Relaxed structures: P63/mmc La(0001) on Fm-3m PbF2(111)

4 cells of La(0001) on 3 of PbF2(111), with [2-1-10] along [1-21]; the film is strained by −3.8% and −3.8% in the plane and +5.8% along its normal. The learned potential PET-MAD placed the film on the substrate, for up to three pairs of terminations. DFT then relaxed up to 6 Å on each side of the interface, with the rest of the substrate held and the rest of the film rigid, and the same atoms of each slab alone.

The strained slab of P63/mmc La(0001) alone (La16), relaxed in r2SCAN+rVV10:
16
Lattice="0 7.2183 0 -6.2512 -3.6092 0 0 0 22.4" pbc="T T F"
La -3.299 -0.75 6.866
La -0.198 1.037 6.932
La -3.343 2.762 6.934
La -0.149 4.664 6.869
La -2.242 4.633 9.74
La -5.305 -0.634 9.766
La -2.196 1.053 9.833
La -5.38 2.94 9.823
La -4.323 1.062 12.834
La -1.198 2.866 12.834
La -4.323 4.671 12.834
La -1.198 6.475 12.834
La -3.294 -0.753 15.784
La -0.169 1.052 15.784
La -3.294 2.856 15.784
La -0.169 4.661 15.784
